Relaxed crystal structures

SrZnSi (P-6m2), relaxed in PBEsol:
{"group": "P-6m2", "cell": {"a": 4.191, "c": 4.582}, "sites": [["Sr", "1a", 0, 0, 0], ["Zn", "1d", "1/3", "2/3", 0.5], ["Si", "1f", "2/3", "1/3", 0.5]]}

LaCuSi (P-6m2), relaxed in PBEsol:
{"group": "P-6m2", "cell": {"a": 4.128, "c": 4.199}, "sites": [["La", "1a", 0, 0, 0], ["Cu", "1d", "1/3", "2/3", 0.5], ["Si", "1f", "2/3", "1/3", 0.5]]}
